Relaxed structures: I41/amd Sn(100) on F-43m AlAs(110)

6 cells of Sn(100) on 5 of AlAs(110), with [001] along [1-11]; the film is strained by +2.7% and −0.9% in the plane and −0.6% along its normal. The learned potential PET-MAD placed the film on the substrate, for up to three pairs of terminations. DFT then relaxed up to 6 Å on each side of the interface, with the rest of the substrate held and the rest of the film rigid, and the same atoms of each slab alone.

The interface (Al45As45Sn48), relaxed in r2SCAN+rVV10:
138
Lattice="-8.0146 5.6672 0 -4.0073 -11.3344 0 0 0 40.96" pbc="T T F"
As -6.015 -7.254 6.596
As -10.022 -1.587 6.596
As -6.015 -1.587 6.596
As -2.008 -1.587 6.596
As -6.015 4.08 6.596
Al -8.018 -6.096 7.275
Al -4.011 -6.096 7.275
Al -8.018 -0.429 7.275
Al -4.011 -0.429 7.275
Al -8.018 5.238 7.275
Al -6.01 -8.486 8.718
Al -10.018 -2.819 8.718
Al -6.01 -2.819 8.718
Al -2.003 -2.819 8.718
Al -6.01 2.849 8.718
As -4.008 -9.909 8.831
As -8.015 -4.242 8.831
As -4.008 -4.242 8.831
As -8.015 1.426 8.831
As -4.008 1.426 8.831
As -6.01 -7.112 10.794
Al -8.013 -5.682 10.834
Al -4.006 -5.682 10.834
As -10.017 -1.445 10.794
As -6.01 -1.445 10.794
As -2.003 -1.445 10.794
Al -8.013 -0.015 10.834
Al -4.006 -0.015 10.834
As -6.01 4.222 10.794
Al -8.013 5.652 10.834
As -4.007 -9.918 12.817
Al -6.011 -8.501 12.817
As -8.015 -4.25 12.817
As -4.007 -4.25 12.817
Al -10.018 -2.834 12.817
Al -6.011 -2.834 12.817
Al -2.004 -2.834 12.817
As -8.015 1.417 12.817
As -4.007 1.417 12.817
Al -6.011 2.834 12.817
As -6.011 -7.084 14.821
Al -8.015 -5.667 14.821
Al -4.007 -5.667 14.821
As -10.018 -1.417 14.821
As -6.011 -1.417 14.821
As -2.004 -1.417 14.821
Al -8.015 0 14.821
Al -4.007 0 14.821
Al 0 0 14.821
As -6.011 4.25 14.821
As -4.007 -9.918 16.824
Al -6.011 -8.501 16.824
As -8.015 -4.25 16.824
As -4.007 -4.25 16.824
Al -10.018 -2.834 16.824
Al -6.011 -2.834 16.824
Al -2.004 -2.834 16.824
As -8.015 1.417 16.824
As -4.007 1.417 16.824
Al -6.011 2.834 16.824
As -6.01 -7.079 18.815
Al -8.02 -5.685 18.814
Al -4.006 -5.67 18.814
As -10.006 -1.394 18.794
As -6.012 -1.408 18.836
As -2.009 -1.432 18.845
Al -8.003 0.022 18.849
Al -4.002 0.003 18.84
Al -0.017 -0.015 18.813
As -6.02 4.244 18.833
Al -10.021 -2.883 20.725
As -4.03 -9.892 20.785
Al -6.016 -8.466 20.83
As -8.019 -4.269 20.81
As -4.012 -4.232 20.791
Al -6.024 -2.85 20.827
As -3.992 1.438 20.849
Al -5.998 2.837 20.849
Al -2 -2.842 20.868
As -8 1.424 20.888
As -10.046 -1.447 22.655
Al -8.009 5.642 22.724
As -10 -7.069 22.843
As -5.995 -7.005 22.811
Al -3.949 -5.61 22.801
Al -8.013 -0.104 22.825
Al -4.027 -0.045 22.8
Al -8.01 -5.597 22.873
As -5.995 -1.485 22.852
As -1.99 -1.411 22.869
Sn -6.137 -8.415 25.091
Sn -3.432 -4.184 25.097
Sn -9.971 -2.46 25.104
Sn -3.926 -10.275 25.234
Sn -7.651 -4.114 25.207
Sn -4.474 1.05 25.273
Sn -6.447 3.201 25.308
Sn -8.511 0.822 25.366
Sn -5.503 -2.192 25.514
Sn -1.404 -1.795 25.572
Sn -8.113 -6.685 26.539
Sn -4.15 -6.63 26.45
Sn -4.17 -10.189 28.122
Sn -4.354 0.819 28.152
Sn -8.131 -3.695 28.311
Sn -8.644 0.221 28.257
Sn -3.246 -3.775 28.487
Sn -6.054 -1.571 28.59
Sn -6.497 -8.31 28.673
Sn -5.743 -5.424 28.657
Sn -10.612 -2.023 28.746
Sn -2.05 -1.066 28.681
Sn -9.776 -6.13 28.921
Sn -6.952 2.531 28.896
Sn -5.877 -8.896 31.465
Sn -8.549 -7.007 31.465
Sn -3.599 -6.96 31.462
Sn -11.22 -5.118 31.465
Sn -6.271 -5.071 31.462
Sn -2.538 -4.173 31.465
Sn -8.942 -3.182 31.462
Sn -5.21 -2.284 31.465
Sn -7.881 -0.395 31.465
Sn -2.931 -0.348 31.462
Sn -5.603 1.541 31.462
Sn -8.274 3.43 31.462
Sn -3.876 -10.312 34.333
Sn -6.547 -8.422 34.333
Sn -2.924 -7.444 34.325
Sn -9.219 -6.533 34.333
Sn -5.596 -5.555 34.325
Sn -8.267 -3.666 34.325
Sn -3.208 -3.7 34.333
Sn -5.879 -1.811 34.333
Sn -2.256 -0.832 34.325
Sn -8.551 0.078 34.333
Sn -4.928 1.057 34.325
Sn -7.599 2.946 34.325

The strained slab of I41/amd Sn(100) alone (Sn48), relaxed in r2SCAN+rVV10:
48
Lattice="-8.0146 5.6672 0 -4.0073 -11.3344 0 0 0 21.6" pbc="T T F"
Sn -5.317 -9.249 6.604
Sn -7.99 -7.359 6.606
Sn -4.051 -6.599 6.604
Sn -10.664 -5.469 6.604
Sn -6.72 -4.712 6.603
Sn -1.979 -4.527 6.604
Sn -9.39 -2.822 6.605
Sn -4.651 -2.637 6.605
Sn -0.71 -1.878 6.605
Sn -7.322 -0.747 6.605
Sn -3.38 0.011 6.604
Sn -6.051 1.901 6.605
Sn -3.882 -10.265 9.236
Sn -6.553 -8.376 9.235
Sn -2.808 -7.48 9.231
Sn -9.226 -6.486 9.235
Sn -5.48 -5.59 9.232
Sn -8.15 -3.702 9.232
Sn -3.214 -3.654 9.234
Sn -5.886 -1.764 9.235
Sn -2.139 -0.868 9.232
Sn -8.557 0.125 9.235
Sn -4.81 1.021 9.232
Sn -7.482 2.91 9.232
Sn -5.818 -8.899 12.161
Sn -8.49 -7.01 12.161
Sn -3.54 -6.963 12.159
Sn -11.161 -5.121 12.161
Sn -6.211 -5.074 12.159
Sn -2.479 -4.176 12.161
Sn -8.883 -3.185 12.159
Sn -5.15 -2.287 12.161
Sn -7.822 -0.398 12.161
Sn -2.872 -0.351 12.159
Sn -5.543 1.538 12.159
Sn -8.215 3.427 12.159
Sn -3.817 -10.315 15.03
Sn -6.488 -8.426 15.03
Sn -2.865 -7.447 15.022
Sn -9.16 -6.537 15.03
Sn -5.537 -5.558 15.022
Sn -8.208 -3.669 15.022
Sn -3.149 -3.703 15.03
Sn -5.82 -1.814 15.03
Sn -2.197 -0.835 15.022
Sn -8.492 0.075 15.03
Sn -4.869 1.054 15.022
Sn -7.54 2.943 15.022
